Relaxed structures: R-3m Bi2Te3(0001) on P63/mmc InSe(0001)

7 cells of Bi2Te3(0001) on 9 of InSe(0001), with [1-540] along [11-20]; the film is strained by +3.9% and +3.9% in the plane and −5.3% along its normal. The learned potential PET-MAD placed the film on the substrate, for up to three pairs of terminations. DFT then relaxed up to 6 Å on each side of the interface, with the rest of the substrate held and the rest of the film rigid, and the same atoms of each slab alone.

The strained slab of R-3m Bi2Te3(0001) alone (42 Bi and 63 Te atoms), relaxed in r2SCAN+rVV10:
105
Lattice="12.0769 0 0 -6.0385 10.4589 0 0 0 40.32" pbc="T T F"
Te 3.903 0.005 6.571
Te 8.216 1.499 6.571
Te 0.453 2.993 6.571
Te 4.766 4.488 6.571
Te -2.998 5.982 6.571
Te 1.315 7.476 6.571
Te 5.628 8.97 6.571
Bi 1.314 0.502 8.191
Bi 5.627 1.997 8.191
Bi 9.94 3.491 8.191
Bi 2.177 4.986 8.192
Bi 6.49 6.479 8.191
Bi -1.274 7.973 8.191
Bi 3.039 9.468 8.191
Te 10.804 1 10.162
Te 3.041 2.495 10.161
Te 7.354 3.989 10.162
Te -0.41 5.483 10.162
Te 3.903 6.977 10.162
Te -3.86 8.471 10.162
Te 0.453 9.966 10.161
Bi 3.901 0.002 12.135
Bi 8.214 1.496 12.135
Bi 0.45 2.991 12.135
Bi 4.763 4.485 12.135
Bi -3 5.979 12.135
Bi 1.313 7.473 12.135
Bi 5.626 8.967 12.135
Te 1.314 0.5 13.759
Te 5.627 1.994 13.759
Te 9.94 3.489 13.759
Te 2.176 4.983 13.759
Te 6.49 6.477 13.759
Te -1.274 7.971 13.759
Te 3.039 9.465 13.759
Te 10.803 0.998 16.587
Te 3.04 2.492 16.587
Te 7.353 3.986 16.587
Te -0.411 5.481 16.587
Te 3.902 6.975 16.587
Te -3.861 8.469 16.587
Te 0.452 9.963 16.587
Bi 3.903 0.004 18.212
Bi 8.216 1.498 18.212
Bi 0.452 2.992 18.212
Bi 4.766 4.486 18.212
Bi -2.998 5.98 18.212
Bi 1.315 7.474 18.212
Bi 5.628 8.968 18.212
Te 1.314 0.5 20.159
Te 5.628 1.994 20.159
Te 9.941 3.489 20.159
Te 2.177 4.983 20.159
Te 6.49 6.477 20.159
Te -1.273 7.971 20.159
Te 3.04 9.465 20.159
Bi 10.802 0.998 22.106
Bi 3.038 2.493 22.106
Bi 7.351 3.987 22.106
Bi -0.412 5.481 22.106
Bi 3.901 6.975 22.106
Bi -3.863 8.469 22.106
Bi 0.45 9.963 22.106
Te 3.902 0.002 23.73
Te 8.215 1.496 23.73
Te 0.451 2.991 23.73
Te 4.764 4.485 23.73
Te -2.999 5.979 23.73
Te 1.314 7.473 23.73
Te 5.627 8.967 23.73
Te 1.315 0.5 26.558
Te 5.628 1.994 26.558
Te 9.941 3.488 26.558
Te 2.177 4.982 26.558
Te 6.49 6.477 26.558
Te -1.273 7.971 26.558
Te 3.04 9.465 26.558
Bi 10.804 1 28.182
Bi 3.04 2.494 28.182
Bi 7.354 3.988 28.182
Bi -0.41 5.482 28.182
Bi 3.903 6.976 28.182
Bi -3.861 8.47 28.182
Bi 0.452 9.964 28.182
Te 3.901 0.006 30.134
Te 8.214 1.5 30.134
Te 0.451 2.995 30.134
Te 4.764 4.489 30.134
Te -3 5.983 30.134
Te 1.313 7.477 30.134
Te 5.626 8.971 30.134
Bi 1.312 0.506 32.131
Bi 5.625 2.001 32.131
Bi 9.939 3.495 32.131
Bi 2.175 4.989 32.131
Bi 6.488 6.483 32.131
Bi -1.276 7.977 32.131
Bi 3.038 9.471 32.131
Te 10.802 1.005 33.749
Te 3.038 2.499 33.749
Te 7.351 3.993 33.749
Te -0.412 5.487 33.749
Te 3.901 6.982 33.749
Te -3.863 8.476 33.749
Te 0.45 9.97 33.749
